Relaxed point defects in InSiAsO6 (P312)

Each is one defect in a periodic cell, named by the atoms that it adds and removes. Nearby atoms may have rearranged, and its site needn't be the most stable one. Unless it was free, the lattice is the bulk crystal's, which may come from another functional.

One O vacancy (As12In12O71Si12), relaxed in r2SCAN:
107
Lattice="9.4924 0 -4.5941 -4.7462 8.2207 -4.5941 4.7462 8.2207 4.5941" pbc="T T T"
Si 4.843 10.825 -6.686
O 8.009 2.591 -5.874
O 5.348 4.078 -5.913
O 7.967 5.624 -5.903
O 3.225 5.655 -5.915
O 0.91 6.733 -5.913
O 5.651 6.701 -5.914
O -1.748 8.192 -5.9
O 3.014 8.213 -5.924
O 7.775 8.163 -5.929
O 0.869 9.759 -5.919
O 8.04 10.797 -5.909
O 3.287 10.864 -5.911
O 5.379 12.199 -5.856
O 7.96 13.841 -5.914
O 5.655 9.632 -5.831
In 7.066 4.128 -4.632
In 0.008 8.209 -4.607
In 4.733 8.152 -4.557
In 9.495 8.23 -4.59
In 7.11 12.329 -4.605
O 8.683 1.617 -3.265
O 6.244 2.633 -3.299
O 4.127 4.072 -3.299
O 1.516 5.621 -3.287
O 6.253 5.645 -3.308
O -0.902 6.689 -3.301
O 3.824 6.687 -3.301
O 8.537 6.805 -3.327
O -2.988 8.183 -3.3
O 1.756 8.183 -3.305
O 6.463 8.208 -3.269
O 3.897 9.749 -3.296
O -0.837 9.752 -3.32
O 8.623 9.762 -3.29
O 1.487 10.832 -3.301
O 6.213 10.837 -3.275
O 4.121 12.307 -3.28
O 8.864 12.304 -3.302
O 6.264 13.881 -3.301
O 8.597 14.95 -3.305
As 9.393 5.343 -2.508
As 7.126 1.388 -2.315
Si -0.005 2.728 -2.278
Si 4.745 2.734 -2.312
As 0.002 5.466 -2.295
As 4.742 5.47 -2.295
Si -2.372 6.832 -2.314
Si 2.364 6.84 -2.298
Si 11.818 6.799 -2.331
Si 7.121 6.863 -2.296
As -2.321 9.553 -2.309
As 2.378 9.586 -2.314
As 7.104 9.597 -2.29
As 11.851 9.566 -2.291
Si 0.02 10.965 -2.307
Si 4.742 10.965 -2.294
Si 9.479 10.953 -2.306
As 4.748 13.705 -2.301
As 9.485 13.7 -2.319
Si 2.371 15.072 -2.289
Si 7.123 15.085 -2.314
O 10.336 6.612 -1.411
O 0.86 1.529 -1.295
O 3.281 2.597 -1.311
O 0.597 4.072 -1.266
O 5.363 4.075 -1.313
O 3.222 5.63 -1.316
O 7.921 5.656 -1.319
O 0.892 6.716 -1.322
O 5.621 6.722 -1.321
O 2.993 8.185 -1.321
O 7.716 8.208 -1.292
O 12.443 8.162 -1.299
O 0.859 9.746 -1.324
O 10.327 9.738 -1.309
O 5.587 9.766 -1.29
O 3.272 10.821 -1.307
O 8.012 10.837 -1.308
O 0.626 12.302 -1.306
O 5.365 12.315 -1.302
O 3.23 13.867 -1.302
O 0.899 14.938 -1.293
In 9.508 8.133 -0.064
In 2.403 4.09 -0.002
In 7.125 4.163 -0.004
In 4.737 8.216 0.001
In 2.378 12.318 -0.005
In 7.119 12.328 -0.007
O 1.577 5.622 1.209
O 4.144 4.076 1.302
O 6.265 5.651 1.317
O 3.855 6.723 1.315
O 8.59 6.716 1.306
O 1.75 8.187 1.289
O 6.493 8.191 1.311
O 11.265 8.213 1.281
O 3.891 9.741 1.33
O 8.656 9.735 1.296
O 1.469 10.819 1.311
O 6.218 10.831 1.32
O 4.122 12.284 1.322
O 1.521 13.848 1.295
O 1.455 2.592 1.361
As 4.741 5.486 2.303
As 7.13 9.585 2.282
In 4.733 8.234 4.577
